Relaxed structures: Cd0.5625Mg0.4375Se0.0625Te0.9375/CdTe on CdTe(001)

Each layer is strained to the substrate's lattice, and an alloy is one quasirandom cell.

Bulk Cd0.5625Mg0.4375Se0.0625Te0.9375, strained in its (001) plane (9 Cd, 7 Mg, 1 Se and 15 Te atoms), relaxed in r2SCAN+rVV10:
32
Lattice="9.232 0 0 0 9.232 0 0 0 12.746" pbc="T T T"
Mg 4.615 9.229 0.741
Mg 4.616 4.623 0.775
Cd 9.213 4.627 0.783
Cd 0.003 9.226 0.767
Te 2.326 4.613 2.354
Te 6.889 4.651 2.39
Te 2.341 9.229 2.357
Te 6.894 9.213 2.389
Cd 2.321 2.304 3.982
Cd 6.91 2.324 4.004
Cd 2.329 6.921 3.987
Mg 6.918 6.922 4.008
Te 0.015 2.33 5.608
Te 4.6 2.362 5.649
Te 4.634 6.853 5.622
Te 9.229 6.902 5.579
Cd 0.008 9.224 7.183
Cd 4.61 9.216 7.164
Cd 0.085 4.625 7.267
Mg 4.494 4.618 7.314
Te 6.899 4.623 8.778
Se 2.337 4.656 8.776
Te 2.313 9.206 8.806
Te 6.921 9.228 8.804
Mg 6.921 2.317 10.334
Cd 2.326 2.405 10.283
Mg 2.317 6.801 10.267
Mg 6.918 6.919 10.36
Te 4.635 2.326 11.937
Te 9.227 2.323 11.893
Te 0.024 6.914 11.866
Te 4.591 6.909 11.91

A superlattice of the two layers (38 Cd, 10 Mg, 1 Se and 47 Te atoms), relaxed in r2SCAN:
96
Lattice="9.232 0 0 0 9.232 0 0 0 38.7133" pbc="T T T"
Mg 4.636 0.001 0.778
Cd 9.216 -0.001 0.81
Mg 4.625 4.619 0.768
Cd 9.216 4.621 0.79
Te 2.339 4.614 2.351
Te 6.886 4.651 2.393
Te 2.347 9.23 2.368
Te 6.887 9.21 2.437
Cd 2.325 2.309 3.99
Cd 6.907 2.333 4.022
Cd 2.331 6.919 3.993
Mg 6.915 6.911 4.022
Te 0.017 2.331 5.618
Te 4.636 6.852 5.63
Te 9.226 6.9 5.584
Te 4.597 2.367 5.665
Cd 0.005 9.221 7.194
Cd 4.612 9.215 7.174
Cd 0.081 4.627 7.273
Mg 4.487 4.622 7.311
Te 6.887 4.621 8.776
Se 2.34 4.652 8.771
Te 2.314 9.195 8.813
Te 6.92 9.226 8.819
Mg 6.913 2.323 10.333
Cd 2.329 2.403 10.281
Mg 2.323 6.786 10.255
Mg 6.909 6.908 10.355
Te 0.026 6.903 11.838
Te 4.636 2.33 11.934
Te 9.222 2.332 11.876
Te 4.588 6.903 11.896
Mg 4.622 4.628 13.504
Cd 9.216 4.631 13.519
Cd 0.008 9.222 13.472
Mg 4.61 9.221 13.456
Te 2.335 4.619 15.088
Te 6.888 4.656 15.12
Te 2.341 9.228 15.07
Te 6.894 9.201 15.071
Cd 2.312 2.301 16.701
Cd 6.919 2.3 16.692
Cd 2.319 6.93 16.716
Mg 6.927 6.942 16.709
Te 4.618 2.303 18.337
Te 9.229 2.305 18.32
Te 4.652 6.929 18.317
Te 9.209 6.928 18.302
Cd 9.229 4.622 19.943
Cd 9.23 9.226 19.949
Cd 4.62 4.623 19.954
Cd 4.619 9.227 19.962
Te 2.305 4.619 21.579
Te 6.928 4.616 21.588
Te 2.305 9.228 21.582
Te 6.929 9.23 21.59
Cd 2.307 2.309 23.208
Cd 6.926 2.308 23.217
Cd 2.307 6.923 23.215
Cd 6.926 6.923 23.219
Te 0.003 2.307 24.846
Te 4.614 2.308 24.843
Te 0.002 6.924 24.849
Te 4.616 6.925 24.846
Cd 0 0.001 26.477
Cd 4.616 0.001 26.475
Cd 0 4.615 26.476
Cd 4.616 4.616 26.474
Te 2.308 0.001 28.109
Te 6.924 0.001 28.109
Te 2.308 4.616 28.108
Te 6.924 4.616 28.108
Cd 2.307 2.309 29.739
Cd 6.925 2.309 29.74
Cd 2.307 6.924 29.739
Cd 6.925 6.924 29.74
Te 0.001 2.31 31.374
Te 4.615 2.31 31.369
Te 0.001 6.924 31.375
Te 4.615 6.924 31.37
Cd 0.001 0.002 33.005
Cd 4.613 0.001 32.998
Cd 0.002 4.617 33.009
Cd 4.613 4.616 33.002
Te 2.311 0.003 34.637
Te 6.919 0.002 34.629
Te 2.311 4.615 34.642
Te 6.92 4.616 34.634
Cd 2.32 2.307 36.277
Cd 6.911 2.307 36.264
Cd 2.321 6.928 36.269
Cd 6.91 6.927 36.259
Te 4.622 2.306 37.929
Te 9.224 2.304 37.886
Te 4.62 6.929 37.924
Te 9.227 6.932 37.877
